Relaxed structures from a DFT study of these cases:
- pseudomorphic Os on Ag(110)
- Os (P63/mmc)

They can include metastable forms and reference structures, such as a clean host or a free molecule. Learned potentials proposed many of the starting structures, and made any amorphous part.

Whole layers (Ag11Os, net moment 1.2 μB), relaxed in PBEsol with the first 3 atoms held:
12
Lattice="2.8668 0 0 0 4.0542 0 0 0 36.1965" pbc="T T F"
Ag 0 0 1.989
Ag 1.433 2.027 3.422
Ag 0 0 4.856
Ag 1.433 2.027 6.29
Ag 0 0 7.722
Ag 1.433 2.027 9.157
Ag 0 0 10.59
Ag 1.433 2.027 12.026
Ag 0 0 13.463
Ag 1.433 2.027 14.853
Ag 0 0 16.513
Os 1.433 2.027 17.537

Whole layers (Ag11Os, net moment 1.3 μB), relaxed in rev-vdW-DF2 with the first 3 atoms held:
12
Lattice="2.9051 0 0 0 4.1085 0 0 0 36.6814" pbc="T T F"
Ag 0 0 2.015
Ag 1.453 2.054 3.468
Ag 0 0 4.921
Ag 1.453 2.054 6.374
Ag 0 0 7.824
Ag 1.453 2.054 9.28
Ag 0 0 10.73
Ag 1.453 2.054 12.187
Ag 0 0 13.642
Ag 1.453 2.054 15.048
Ag 0 0 16.738
Os 1.453 2.054 17.759

Whole layers (Ag11Os, net moment 2.2 μB), relaxed in RPBE with the first 3 atoms held:
12
Lattice="2.9775 0 0 0 4.2109 0 0 0 37.5954" pbc="T T F"
Ag 0 0 2.066
Ag 1.489 2.105 3.554
Ag 0 0 5.043
Ag 1.488 2.105 6.533
Ag 2.977 0 8.019
Ag 1.488 2.105 9.512
Ag 2.976 0 10.997
Ag 1.487 2.105 12.495
Ag 2.975 0 13.981
Ag 1.486 2.105 15.433
Ag 2.974 0 17.176
Os 1.485 2.105 18.187

Whole layers (Ag11Os, net moment 2.5 μB), relaxed in r2SCAN+rVV10 with the first 3 atoms held:
12
Lattice="2.8829 0 0 0 4.077 0 0 0 36.4" pbc="T T F"
Ag 0 0 2
Ag 1.441 2.038 3.441
Ag 0 0 4.883
Ag 1.441 2.038 6.327
Ag 2.882 0 7.771
Ag 1.44 2.038 9.213
Ag 2.882 0 10.659
Ag 1.44 2.038 12.101
Ag 2.881 0 13.553
Ag 1.439 2.038 14.959
Ag 2.879 0 16.56
Os 1.437 2.038 17.707

Whole layers (Ag11Os2, net moment 0.5 μB), relaxed in r2SCAN+rVV10 with the first 3 atoms held:
13
Lattice="2.8829 0 0 0 4.077 0 0 0 36.4" pbc="T T F"
Ag 0 0 2
Ag 1.441 2.038 3.441
Ag 0 0 4.883
Ag 1.441 2.038 6.325
Ag 0 0 7.77
Ag 1.442 2.038 9.211
Ag 0 0 10.654
Ag 1.442 2.038 12.105
Ag 0 0 13.523
Ag 1.442 2.038 15.022
Ag 0 0 16.327
Os 1.433 2.038 18.095
Os 2.873 0 18.965

Whole layers (Ag11Os2), relaxed in PBEsol with the first 3 atoms held:
13
Lattice="2.8668 0 0 0 4.0542 0 0 0 36.1965" pbc="T T F"
Ag 0 0 1.989
Ag 1.433 2.027 3.422
Ag 0 0 4.856
Ag 1.432 2.027 6.287
Ag 2.863 0 7.723
Ag 1.428 2.027 9.154
Ag 2.86 0 10.589
Ag 1.425 2.027 12.028
Ag 2.858 0 13.442
Ag 1.423 2.027 14.925
Ag 2.856 0 16.233
Os 1.421 2.027 17.969
Os 2.852 0 18.851

Whole layers (Ag11Os2), relaxed in rev-vdW-DF2 with the first 3 atoms held:
13
Lattice="2.9051 0 0 0 4.1085 0 0 0 36.6814" pbc="T T F"
Ag 0 0 2.015
Ag 1.453 2.054 3.468
Ag 0 0 4.921
Ag 1.453 2.054 6.373
Ag 0 0 7.829
Ag 1.452 2.054 9.28
Ag 2.905 0 10.735
Ag 1.452 2.054 12.195
Ag 2.904 0 13.627
Ag 1.452 2.054 15.136
Ag 2.904 0 16.449
Os 1.448 2.054 18.217
Os 2.9 0 19.091

Whole layers (Ag11Os2), relaxed in RPBE with the first 3 atoms held:
13
Lattice="2.9775 0 0 0 4.2109 0 0 0 37.5954" pbc="T T F"
Ag 0 0 2.066
Ag 1.489 2.105 3.554
Ag 0 0 5.043
Ag 1.488 2.105 6.532
Ag 2.976 0 8.024
Ag 1.486 2.105 9.512
Ag 2.973 0 11.006
Ag 1.484 2.105 12.502
Ag 2.973 0 13.971
Ag 1.473 2.105 15.523
Ag 2.962 0 16.857
Os 1.302 2.105 18.701
Os 2.445 0 19.491

Whole layers (Ag11Os2, net moment 0.4 μB), relaxed in r2SCAN+rVV10 with the first 3 atoms held:
13
Lattice="2.8829 0 0 0 4.077 0 0 0 36.4" pbc="T T F"
Ag 0 0 2
Ag 1.441 2.038 3.441
Ag 0 0 4.883
Ag 1.441 2.038 6.325
Ag 0 0 7.77
Ag 1.441 2.038 9.211
Ag 0 0 10.654
Ag 1.442 2.038 12.105
Ag 0 0 13.523
Ag 1.437 2.038 15.021
Ag 2.876 0 16.327
Os 1.397 2.038 18.102
Os 2.659 0 18.961

Whole layers (Ag11Os2, net moment 0.4 μB), relaxed in r2SCAN+rVV10 with the first 3 atoms held:
13
Lattice="2.8829 0 0 0 4.077 0 0 0 36.4" pbc="T T F"
Ag 0 0 2
Ag 1.441 2.038 3.441
Ag 0 0 4.883
Ag 1.441 2.038 6.325
Ag 0 0 7.771
Ag 1.441 2.038 9.211
Ag 0 0 10.655
Ag 1.441 2.038 12.104
Ag 2.883 0 13.525
Ag 1.442 2.038 15.021
Ag 0.001 0 16.325
Os 1.445 2.038 18.088
Os 0.004 0 18.96

Whole layers (Ag11Os2), relaxed in r2SCAN+rVV10 with the first 3 atoms held:
13
Lattice="2.8829 0 0 0 4.077 0 0 0 36.4" pbc="T T F"
Ag 0 0 2
Ag 1.441 2.038 3.441
Ag 0 0 4.883
Ag 1.441 2.038 6.325
Ag 0 0 7.766
Ag 1.441 2.038 9.207
Ag 0 0 10.65
Ag 1.441 2.038 12.091
Ag 0 0 13.53
Ag 1.441 2.038 14.969
Ag 0 0 16.388
Os 1.441 2.038 17.874
Os 1.441 0 19.027

Whole layers (Ag11Os2, net moment 0.7 μB), relaxed in r2SCAN+rVV10 with the first 3 atoms held:
13
Lattice="2.8829 0 0 0 4.077 0 0 0 36.4" pbc="T T F"
Ag 0 0 2
Ag 1.441 2.038 3.441
Ag 0 0 4.883
Ag 1.441 2.038 6.326
Ag 0 0 7.77
Ag 1.441 2.038 9.211
Ag 0 0 10.654
Ag 1.441 2.038 12.104
Ag 0 0 13.522
Ag 1.441 2.038 15.035
Ag 0 0 16.317
Os 0 2.038 18.151
Os 1.441 0 18.897

Whole layers (Ag11Os2), relaxed in r2SCAN+rVV10 with the first 3 atoms held:
13
Lattice="2.8829 0 0 0 4.077 0 0 0 36.4" pbc="T T F"
Ag 0 0 2
Ag 1.441 2.038 3.441
Ag 0 0 4.883
Ag 1.441 2.038 6.324
Ag 0 0 7.766
Ag 1.441 2.038 9.205
Ag 0 0 10.648
Ag 1.441 2.038 12.092
Ag 0 0 13.51
Ag 1.441 2.038 15.015
Ag 0 0 16.29
Os 0 2.038 18.168
Os 0 0 19.295

Whole layers (Ag11Os2, net moment 0.4 μB), relaxed in r2SCAN+rVV10 with the first 3 atoms held:
13
Lattice="2.8829 0 0 0 4.077 0 0 0 36.4" pbc="T T F"
Ag 0 0 2
Ag 1.441 2.038 3.441
Ag 0 0 4.883
Ag 1.442 2.039 6.325
Ag 0.001 0 7.77
Ag 1.443 2.039 9.211
Ag 0.003 0 10.654
Ag 1.444 2.039 12.105
Ag 0.003 0 13.523
Ag 1.45 2.039 15.021
Ag 0.012 0.001 16.327
Os 1.494 2.039 18.102
Os 0.233 0.001 18.961

Whole layers (Ag11Os3), relaxed in PBEsol with the first 3 atoms held:
14
Lattice="2.8668 0 0 0 4.0542 0 0 0 36.1965" pbc="T T F"
Ag 0 0 1.989
Ag 1.433 2.027 3.422
Ag 0 0 4.856
Ag 1.431 2.027 6.289
Ag 2.861 0 7.725
Ag 1.425 2.027 9.156
Ag 2.856 0 10.595
Ag 1.419 2.027 12.027
Ag 2.851 0 13.462
Ag 1.415 2.027 14.896
Ag 2.848 0 16.333
Os 1.415 2.027 17.756
Os 2.851 0 19.156
Os 1.415 2.027 20.132

Whole layers (Ag11Os3), relaxed in rev-vdW-DF2 with the first 3 atoms held:
14
Lattice="2.9051 0 0 0 4.1085 0 0 0 36.6814" pbc="T T F"
Ag 0 0 2.016
Ag 1.453 2.054 3.468
Ag 0 0 4.921
Ag 1.452 2.054 6.375
Ag 2.904 0 7.83
Ag 1.45 2.054 9.282
Ag 2.902 0 10.74
Ag 1.449 2.054 12.194
Ag 2.9 0 13.647
Ag 1.447 2.054 15.101
Ag 2.898 0 16.554
Os 1.446 2.054 17.989
Os 2.9 0 19.404
Os 1.444 2.054 20.373

Whole layers (Ag11Os3), relaxed in RPBE with the first 3 atoms held:
14
Lattice="2.9775 0 0 0 4.2109 0 0 0 37.5954" pbc="T T F"
Ag 0 0 2.066
Ag 1.489 2.105 3.554
Ag 0 0 5.043
Ag 1.487 2.105 6.536
Ag 2.974 0 8.027
Ag 1.483 2.105 9.516
Ag 2.97 0 11.01
Ag 1.48 2.105 12.504
Ag 2.967 0 13.992
Ag 1.478 2.105 15.485
Ag 2.967 0 16.985
Os 1.49 2.105 18.403
Os 0.138 0 19.886
Os 1.416 2.105 20.762

Whole layers (Ag11Os3), relaxed in RPBE with the first 3 atoms held:
14
Lattice="2.9775 0 0 0 4.2109 0 0 0 37.5954" pbc="T T F"
Ag 0 0 2.066
Ag 1.489 2.105 3.554
Ag 0 0 5.043
Ag 1.491 2.106 6.537
Ag 0.004 0 8.028
Ag 1.495 2.106 9.519
Ag 0.008 0.001 11.013
Ag 1.499 2.107 12.506
Ag 0.012 0.002 13.999
Ag 1.502 2.115 15.485
Ag 0.015 0.049 17.004
Os 1.502 2.178 18.385
Os 2.947 3.897 19.934
Os 1.563 1.823 20.719

Whole layers (Ag11Os3), relaxed in r2SCAN+rVV10 with the first 3 atoms held:
14
Lattice="2.8829 0 0 0 4.077 0 0 0 36.4" pbc="T T F"
Ag 0 0 2
Ag 1.441 2.038 3.441
Ag 0 0 4.883
Ag 1.442 2.038 6.322
Ag 0.001 0 7.765
Ag 1.444 2.038 9.205
Ag 0.003 0 10.643
Ag 1.446 2.038 12.096
Ag 0.006 0 13.506
Ag 1.449 2.038 15.01
Ag 0.008 0 16.322
Os 1.453 2.038 17.985
Os 0.012 0 18.995
Os 0.012 2.038 20.213

Whole layers (Ag11Os3), relaxed in r2SCAN+rVV10 with the first 3 atoms held:
14
Lattice="2.8829 0 0 0 4.077 0 0 0 36.4" pbc="T T F"
Ag 0 0 2
Ag 1.441 2.038 3.441
Ag 0 0 4.883
Ag 1.442 2.038 6.326
Ag 0 0 7.77
Ag 1.442 2.038 9.21
Ag 0 0 10.654
Ag 1.442 2.038 12.099
Ag 0.001 0 13.534
Ag 1.442 2.038 14.977
Ag 0.001 0 16.422
Os 1.442 2.038 17.777
Os 1.443 0 19.252
Os 0.001 2.038 19.951

Whole layers (Ag11Os3), relaxed in r2SCAN+rVV10 with the first 3 atoms held:
14
Lattice="2.8829 0 0 0 4.077 0 0 0 36.4" pbc="T T F"
Ag 0 0 2
Ag 1.441 2.038 3.441
Ag 0 0 4.883
Ag 1.441 2.038 6.325
Ag 0 0 7.767
Ag 1.441 2.038 9.209
Ag 0 0 10.649
Ag 1.441 2.038 12.095
Ag 0 0 13.53
Ag 1.441 2.038 14.974
Ag 0 0 16.416
Os 1.441 2.038 17.826
Os 1.441 0 19.256
Os 1.441 2.038 20.438

Whole layers (Ag11Os3), relaxed in r2SCAN+rVV10 with the first 3 atoms held:
14
Lattice="2.8829 0 0 0 4.077 0 0 0 36.4" pbc="T T F"
Ag 0 0 2
Ag 1.441 2.038 3.441
Ag 0 0 4.883
Ag 1.441 2.038 6.324
Ag 0 0 7.772
Ag 1.441 2.038 9.212
Ag 0 0 10.655
Ag 1.441 2.038 12.107
Ag 0 0 13.517
Ag 1.441 2.038 15.046
Ag 0 0 16.312
Os 0 2.038 18.101
Os 1.441 0 18.959
Os 1.441 2.038 20.257

Whole layers (Ag11Os3), relaxed in r2SCAN+rVV10 with the first 3 atoms held:
14
Lattice="2.8829 0 0 0 4.077 0 0 0 36.4" pbc="T T F"
Ag 0 0 2
Ag 1.441 2.038 3.441
Ag 0 0 4.883
Ag 1.442 2.038 6.327
Ag 0.001 0 7.772
Ag 1.442 2.038 9.213
Ag 0.001 0 10.66
Ag 1.443 2.038 12.102
Ag 0.002 0 13.544
Ag 1.443 2.038 14.985
Ag 0.002 0 16.427
Os 1.443 2.038 17.859
Os 0.002 0 19.266
Os 1.443 2.038 20.228

Whole layers (Ag11Os3), relaxed in r2SCAN+rVV10 with the first 3 atoms held:
14
Lattice="2.8829 0 0 0 4.077 0 0 0 36.4" pbc="T T F"
Ag 0 0 2
Ag 1.441 2.038 3.441
Ag 0 0 4.883
Ag 1.441 2.038 6.325
Ag 0 0 7.769
Ag 1.441 2.038 9.209
Ag 0 0 10.65
Ag 1.441 2.038 12.108
Ag 0 0 13.502
Ag 1.441 2.038 15.065
Ag 0 0 16.27
Os 0 2.038 17.981
Os 0 0 19.428
Os 1.441 2.038 20.15

Whole layers (Ag11Os3), relaxed in r2SCAN+rVV10 with the first 3 atoms held:
14
Lattice="2.8829 0 0 0 4.077 0 0 0 36.4" pbc="T T F"
Ag 0 0 2
Ag 1.441 2.038 3.441
Ag 0 0 4.883
Ag 1.441 2.038 6.323
Ag 0 0 7.765
Ag 1.441 2.038 9.206
Ag 0 0 10.642
Ag 1.441 2.038 12.095
Ag 0 0 13.494
Ag 1.441 2.038 15.031
Ag 0 0 16.266
Os 0 2.038 18.027
Os 0 0 19.416
Os 0 2.038 20.614

Whole layers (Ag11Os3), relaxed in PBEsol with the first 3 atoms held:
14
Lattice="2.8668 0 0 0 4.0542 0 0 0 36.1965" pbc="T T F"
Ag 0 0 1.989
Ag 1.433 2.027 3.422
Ag 0 0 4.856
Ag 1.434 2.027 6.288
Ag 0.001 0 7.724
Ag 1.434 2.027 9.155
Ag 0.001 0 10.591
Ag 1.435 2.027 12.026
Ag 0.001 0 13.456
Ag 1.435 2.027 14.89
Ag 0.001 0 16.336
Os 1.435 2.027 17.674
Os 1.434 0 19.154
Os 0.001 2.027 19.858

Whole layers (Ag11Os3), relaxed in rev-vdW-DF2 with the first 3 atoms held:
14
Lattice="2.9051 0 0 0 4.1085 0 0 0 36.6814" pbc="T T F"
Ag 0 0 2.015
Ag 1.453 2.054 3.468
Ag 0 0 4.921
Ag 1.453 2.054 6.374
Ag 0 0 7.83
Ag 1.453 2.054 9.282
Ag 0 0 10.738
Ag 1.453 2.054 12.195
Ag 0.001 0 13.642
Ag 1.453 2.054 15.097
Ag 0.001 0 16.559
Os 1.453 2.054 17.906
Os 1.454 0 19.387
Os 0.001 2.054 20.086

Whole layers (Ag11Os3), relaxed in RPBE with the first 3 atoms held:
14
Lattice="2.9775 0 0 0 4.2109 0 0 0 37.5954" pbc="T T F"
Ag 0 0 2.066
Ag 1.489 2.105 3.554
Ag 0 0 5.043
Ag 1.488 2.105 6.533
Ag 2.976 0 8.024
Ag 1.486 2.105 9.512
Ag 2.974 0 11.005
Ag 1.484 2.105 12.5
Ag 2.972 0 13.983
Ag 1.482 2.105 15.474
Ag 2.97 0 16.984
Os 1.481 2.105 18.309
Os 1.48 0 19.776
Os 2.969 2.105 20.446

Whole layers (Ag11Os, net moment 1.7 μB), relaxed in r2SCAN+rVV10 with the first 3 atoms held:
12
Lattice="2.8829 0 0 0 4.077 0 0 0 36.4" pbc="T T F"
Ag 0 0 2
Ag 1.441 2.038 3.441
Ag 0 0 4.883
Ag 1.441 2.038 6.323
Ag 0 0 7.774
Ag 1.441 2.038 9.209
Ag 0 0 10.664
Ag 1.441 2.038 12.092
Ag 0 0 13.555
Ag 1.441 2.038 14.972
Os 0 0 16.428
Ag 1.441 2.038 17.721

Whole layers (Ag11Os), relaxed in PBEsol with the first 3 atoms held:
12
Lattice="2.8668 0 0 0 4.0542 0 0 0 36.1965" pbc="T T F"
Ag 0 0 1.989
Ag 1.433 2.027 3.422
Ag 0 0 4.856
Ag 1.433 2.027 6.285
Ag 0 0 7.729
Ag 1.433 2.027 9.153
Ag 0 0 10.601
Ag 1.433 2.027 12.02
Ag 0 0 13.473
Ag 1.433 2.027 14.871
Os 0 0 16.307
Ag 1.433 2.027 17.579

Whole layers (Ag11Os), relaxed in rev-vdW-DF2 with the first 3 atoms held:
12
Lattice="2.9051 0 0 0 4.1085 0 0 0 36.6814" pbc="T T F"
Ag 0 0 2.015
Ag 1.453 2.054 3.468
Ag 0 0 4.921
Ag 1.453 2.054 6.371
Ag 0 0 7.837
Ag 1.453 2.054 9.28
Ag 0 0 10.751
Ag 1.453 2.054 12.188
Ag 0 0 13.661
Ag 1.453 2.054 15.078
Os 0 0 16.52
Ag 1.453 2.054 17.819

Whole layers (Ag11Os, net moment 1.6 μB), relaxed in RPBE with the first 3 atoms held:
12
Lattice="2.9775 0 0 0 4.2109 0 0 0 37.5954" pbc="T T F"
Ag 0 0 2.066
Ag 1.489 2.105 3.554
Ag 0 0 5.043
Ag 1.489 2.105 6.53
Ag 0 0 8.03
Ag 1.489 2.105 9.511
Ag 0 0 11.02
Ag 1.489 2.105 12.489
Ag 0 0 14.012
Ag 1.489 2.105 15.459
Os 0 0 16.92
Ag 1.489 2.105 18.239
